Relaxed surfaces of TaVO5 (P4/n)

Miller indices refer to the conventional cell with roughly a = 6.7 Å, c = 4.1 Å. A slab's termination, or an adsorbate's site, needn't be the most stable one. Unless it was free, the lattice is the bulk crystal's, which may come from another functional.

A (001) slab (20 O, 4 Ta and 4 V atoms), relaxed in r2SCAN:
28
Lattice="6.7488 0 0 0 6.7488 0 0 0 24.8259" pbc="T T F"
O 1.687 1.687 7.255
Ta 1.687 1.687 8.962
O 3.684 1.688 9.292
O 6.44 1.687 9.292
O 1.687 3.684 9.292
O 1.688 6.44 9.292
V 5.062 1.687 10.263
V 1.687 5.062 10.263
O 5.061 0.233 11.203
O 5.062 3.142 11.203
O 0.233 5.062 11.203
O 3.142 5.061 11.203
O 1.687 1.687 11.383
Ta 5.062 5.062 11.687
Ta 1.687 1.687 13.139
O 5.062 5.062 13.443
O 3.607 1.688 13.623
O 6.516 1.687 13.623
O 1.687 3.607 13.623
O 1.688 6.516 13.623
V 5.062 1.687 14.563
V 1.687 5.062 14.563
O 5.061 0.309 15.534
O 5.062 3.065 15.534
O 0.309 5.062 15.534
O 3.065 5.061 15.534
Ta 5.062 5.062 15.864
O 5.062 5.062 17.571

A (001) slab with OH added as an adsorbate (1 H, 21 O, 4 Ta and 4 V atoms, net moment 1 μB), relaxed in r2SCAN with the first 20 atoms held:
30
Lattice="6.7488 0 0 0 6.7488 0 0 0 24.8259" pbc="T T F"
O 1.687 1.687 6.005
Ta 1.687 1.687 7.712
O 3.684 1.688 8.042
O 6.44 1.687 8.042
O 1.687 3.684 8.042
O 1.688 6.44 8.042
V 5.062 1.687 9.013
V 1.687 5.062 9.013
O 5.061 0.233 9.953
O 5.062 3.142 9.953
O 0.233 5.062 9.953
O 3.142 5.061 9.953
O 1.687 1.687 10.133
Ta 5.062 5.062 10.437
Ta 1.687 1.687 11.889
O 5.062 5.062 12.193
O 3.607 1.688 12.373
O 6.516 1.687 12.373
O 1.687 3.607 12.373
O 1.688 6.516 12.373
V 5.061 1.686 13.324
V 1.69 5.062 13.282
O 0.262 5.06 14.172
O 3.089 5.065 14.177
O 5.054 0.291 14.301
O 5.059 3.081 14.301
Ta 5.073 5.06 14.744
O 6.172 5.079 16.273
O 3.992 5.034 16.369
H 4.432 5.017 17.231

A (001) slab with OH added as an adsorbate (1 H, 21 O, 4 Ta and 4 V atoms, net moment 1 μB), relaxed in r2SCAN with the first 20 atoms held:
30
Lattice="6.7488 0 0 0 6.7488 0 0 0 24.8259" pbc="T T F"
O 1.687 1.687 6.005
Ta 1.687 1.687 7.712
O 3.684 1.688 8.042
O 6.44 1.687 8.042
O 1.687 3.684 8.042
O 1.688 6.44 8.042
V 5.062 1.687 9.013
V 1.687 5.062 9.013
O 5.061 0.233 9.953
O 5.062 3.142 9.953
O 0.233 5.062 9.953
O 3.142 5.061 9.953
O 1.687 1.687 10.133
Ta 5.062 5.062 10.437
Ta 1.687 1.687 11.889
O 5.062 5.062 12.193
O 3.607 1.688 12.373
O 6.516 1.687 12.373
O 1.687 3.607 12.373
O 1.688 6.516 12.373
V 5.062 1.69 13.3
V 1.669 5.08 13.318
O 5.028 0.312 14.277
O 1.626 2.192 14.256
O 4.998 3.074 14.278
O 0.288 5.089 14.279
O 3.038 5.063 14.3
Ta 5.048 5.069 14.606
H 2.465 2.465 14.673
O 5.046 5.064 16.315

A (001) slab (20 O, 4 Ta and 4 V atoms), relaxed in HSE06+D4 with the first 20 atoms held:
28
Lattice="6.7488 0 0 0 6.7488 0 0 0 24.8259" pbc="T T F"
O 1.687 1.687 6.005
Ta 1.687 1.687 7.712
O 3.684 1.688 8.042
O 6.44 1.687 8.042
O 1.687 3.684 8.042
O 1.688 6.44 8.042
V 5.062 1.687 9.013
V 1.687 5.062 9.013
O 5.061 0.233 9.953
O 5.062 3.142 9.953
O 0.233 5.062 9.953
O 3.142 5.061 9.953
O 1.687 1.687 10.133
Ta 5.062 5.062 10.437
Ta 1.687 1.687 11.889
O 5.062 5.062 12.193
O 3.607 1.688 12.373
O 6.516 1.687 12.373
O 1.687 3.607 12.373
O 1.688 6.516 12.373
V 5.062 1.687 13.296
V 1.687 5.062 13.296
O 5.061 0.315 14.25
O 5.062 3.059 14.25
O 0.315 5.062 14.25
O 3.059 5.061 14.25
Ta 5.062 5.062 14.581
O 5.062 5.062 16.28
